Relaxed structures from a DFT study of the aqueous equilibrium [Pt(H2O)4]²⁺ + C6H5N3 ⇌ [Pt(C6H5N3)(H2O)3]²⁺ + H2O; ligand, in any protonation state: benzotriazole

They can include metastable forms and fragments. Learned potentials proposed many of the starting structures.

A dissolved species (6 C, 11 H, 3 N, 3 O and 1 Pt atoms, charge +2, singlet), relaxed in B3LYP-D4 in a continuum of water:
24
pbc="F F F"
Pt -1.519 1.252 0.776
C 1.382 -1.674 0.117
C 2.363 -2.29 -0.676
C 2.575 -1.722 -1.923
C 1.842 -0.589 -2.373
C 0.874 0.018 -1.591
C 0.657 -0.549 -0.323
N -0.202 -0.231 0.707
N -0.053 -1.058 1.705
N 0.884 -1.92 1.366
H 2.919 -3.16 -0.326
H 3.326 -2.157 -2.585
H 2.054 -0.189 -3.367
H 0.307 0.885 -1.929
O -0.004 2.59 0.457
O -3.076 -0.037 1.054
O -2.86 2.836 0.815
H -3.075 -0.791 0.434
H 1.147 -2.655 2.024
H 0.644 2.604 1.186
H -0.324 3.507 0.361
H -3.086 -0.423 1.951
H -3.724 2.613 0.42
H -3.052 3.139 1.722

A dissolved species (6 C, 11 H, 3 N, 3 O and 1 Pt atoms, charge +2, singlet), relaxed in B3LYP-D4 in a continuum of water:
24
pbc="F F F"
Pt -0.34 0.138 2.076
C 1.295 -0.132 -1.75
C 1.17 -0.215 -3.146
C -0.127 -0.229 -3.636
C -1.261 -0.164 -2.779
C -1.137 -0.081 -1.402
C 0.175 -0.065 -0.898
N 0.682 0.006 0.381
N 1.986 -0.015 0.364
N 2.361 -0.098 -0.896
H 2.043 -0.267 -3.797
H -0.288 -0.292 -4.714
H -2.257 -0.181 -3.226
H -2.001 -0.033 -0.738
O -1.461 0.304 3.816
O -1.099 1.928 1.435
O 0.366 -1.657 2.743
H -1.051 0.897 4.472
H 1.316 -1.632 2.967
H -1.917 2.179 1.903
H -0.472 2.663 1.571
H 0.257 -2.381 2.098
H -1.596 -0.547 4.272
H 3.358 -0.127 -1.118

A dissolved species (6 C, 11 H, 3 N, 3 O and 1 Pt atoms, charge +2, singlet), relaxed in B3LYP-D4 in a continuum of water:
24
pbc="F F F"
Pt 0.592 -1.843 0.752
C 0.486 2.12 -0.545
C -0.174 3.218 -1.12
C -1.485 2.995 -1.512
C -2.121 1.734 -1.347
C -1.469 0.651 -0.781
C -0.14 0.87 -0.377
N 0.804 0.055 0.209
N 1.919 0.703 0.402
N 1.744 1.93 -0.044
H 0.32 4.181 -1.246
H -2.051 3.812 -1.965
H -3.156 1.621 -1.678
H -1.948 -0.32 -0.653
O 2.128 -2.368 -0.494
O -0.96 -1.285 1.96
O 0.392 -3.835 1.298
H 2.515 2.598 0.019
H 2.198 -3.334 -0.617
H 3 -2.076 -0.168
H -1.786 -1.756 1.738
H -0.782 -1.476 2.9
H 0.424 -3.968 2.264
H -0.45 -4.226 1.001

A dissolved species (6 C, 11 H, 3 N, 3 O and 1 Pt atoms, charge +2, singlet), relaxed in B3LYP-D4 in a continuum of water:
24
pbc="F F F"
Pt -1.366 0.835 -1.347
C 0.7 -0.337 0.547
C 0.033 -1.476 1.034
C 0.731 -2.246 1.95
C 2.047 -1.908 2.374
C 2.712 -0.791 1.894
C 2.005 -0.011 0.965
N 2.301 1.128 0.27
N 1.307 1.506 -0.506
N 0.341 0.642 -0.354
H -0.973 -1.73 0.702
H 0.261 -3.142 2.362
H 2.546 -2.555 3.099
H 3.722 -0.528 2.211
O -2.385 0.707 0.42
O -3.13 1.047 -2.418
O -0.34 0.921 -3.114
H 3.158 1.685 0.29
H -3.113 0.058 0.382
H -2.791 1.558 0.671
H -3.617 0.208 -2.515
H -3.755 1.674 -2.008
H 0.478 1.452 -3.068
H -0.87 1.304 -3.839

A dissolved species with 12 outer waters (6 C, 35 H, 3 N, 15 O and 1 Pt atoms, charge +2, singlet), relaxed in B3LYP-D4 in a continuum of water:
60
pbc="F F F"
Pt -0.35 0.213 0.929
C -0.397 -0.436 -3.188
C -1.074 -0.483 -4.42
C -2.412 -0.125 -4.391
C -3.068 0.261 -3.188
C -2.405 0.304 -1.973
C -1.045 -0.052 -1.997
N -0.092 -0.132 -1.008
N 1.046 -0.519 -1.514
N 0.885 -0.706 -2.809
H -0.568 -0.781 -5.339
H -2.988 -0.141 -5.319
H -4.126 0.529 -3.229
H -2.898 0.596 -1.046
O -0.686 0.543 2.939
O -0.885 2.119 0.447
O 0.133 -1.708 1.423
H -0.998 1.464 3.164
H 1.042 -1.747 1.847
H -1.837 2.263 0.763
H -0.316 2.782 0.941
H 0.167 -2.347 0.641
H 0.152 0.374 3.481
H 1.685 -1.122 -3.354
O -3.315 2.367 1.371
H -3.949 2.541 0.634
H -3.52 1.467 1.722
O 3.441 -1.2 -0.079
H 4.214 -0.626 -0.3
H 2.663 -0.814 -0.537
O -4.922 2.859 -0.802
H -4.497 2.452 -1.574
H -5.801 2.45 -0.765
O -1.63 3.001 3.482
H -2.387 3.015 2.857
H -1.995 3.182 4.362
O 0.253 -3.391 -0.592
H 1.182 -3.481 -0.915
H -0.012 -4.284 -0.325
O 0.455 3.873 1.908
H -0.168 3.732 2.656
H 1.308 3.534 2.22
O 1.558 0.123 4.202
H 1.472 -0.316 5.062
H 2.023 -0.526 3.621
O 2.93 -2.116 -3.916
H 3.034 -2.685 -3.115
H 3.787 -1.676 -4.031
O 2.882 -3.454 -1.501
H 3.41 -4.244 -1.305
H 3.25 -2.731 -0.933
O 2.586 -1.684 2.403
H 2.952 -2.53 2.704
H 3.026 -1.479 1.532
O 5.653 0.324 -0.629
H 5.853 0.388 -1.576
H 5.569 1.246 -0.337
O -3.532 -0.137 2.519
H -4.112 -0.178 3.295
H -2.626 -0.148 2.881
